Relaxed structures from a DFT study of the etch step *AlCl + *Cl → AlCl2(g) (the Al is an adatom, and takes Cl from the terrace) on Al(111) with 3.6 Cl per nm² on its terrace

They can include metastable forms and reference structures, such as a clean host or a free molecule. Learned potentials proposed many of the starting structures, and made any amorphous part.

A slab (Al65Cl5), relaxed in r2SCAN+rVV10 with the first 32 atoms held:
70
Lattice="11.281 0 0 -5.6405 9.7696 0 0 0 25" pbc="T T F"
Al 0 1.628 6
Al 2.82 1.628 6
Al 5.641 1.628 6
Al 8.461 1.628 6
Al -1.41 4.071 6
Al 1.41 4.071 6
Al 4.23 4.071 6
Al 7.051 4.071 6
Al -2.82 6.513 6
Al 0 6.513 6
Al 2.82 6.513 6
Al 5.641 6.513 6
Al -4.23 8.956 6
Al -1.41 8.956 6
Al 1.41 8.956 6
Al 4.23 8.956 6
Al 1.41 0.814 8.303
Al 4.23 0.814 8.303
Al 7.051 0.814 8.303
Al 9.871 0.814 8.303
Al 0 3.257 8.303
Al 2.82 3.257 8.303
Al 5.64 3.257 8.303
Al 8.461 3.257 8.303
Al -1.41 5.699 8.303
Al 1.41 5.699 8.303
Al 4.23 5.699 8.303
Al 7.051 5.699 8.303
Al -2.82 8.141 8.303
Al 0 8.141 8.303
Al 2.82 8.141 8.303
Al 5.641 8.141 8.303
Al 8.471 0.026 10.549
Al 0.012 0.015 10.563
Al 5.656 0.038 10.564
Al 1.398 2.437 10.579
Al 4.248 2.425 10.613
Al 7.034 2.43 10.599
Al 9.865 2.419 10.647
Al -0.017 4.892 10.55
Al 2.818 4.889 10.605
Al 5.623 4.874 10.616
Al 8.446 4.907 10.556
Al -1.428 7.338 10.567
Al 1.434 7.314 10.577
Al 4.218 7.289 10.557
Al -4.208 7.354 10.647
Al -2.841 9.762 10.567
Al -1.426 4.153 12.816
Al -0.013 6.538 12.842
Al 5.63 6.496 12.828
Al 4.25 8.878 12.759
Al -1.337 9.005 12.755
Al 1.469 8.978 12.82
Al 2.785 1.599 12.865
Al 4.195 3.993 12.913
Al 1.367 4.062 12.86
Al 7.053 4.089 12.892
Al 0 1.63 13.011
Al 8.478 1.645 12.974
Al -2.813 6.539 12.996
Al -4.241 8.977 12.983
Al 2.761 6.506 13.067
Al 5.676 1.624 13.259
Cl 9.887 1.549 14.993
Cl -3.337 7.869 14.974
Al 4.772 5.366 15.07
Cl 5.638 1.433 15.43
Cl 2.884 6.486 15.558
Cl 5.873 5.038 16.819
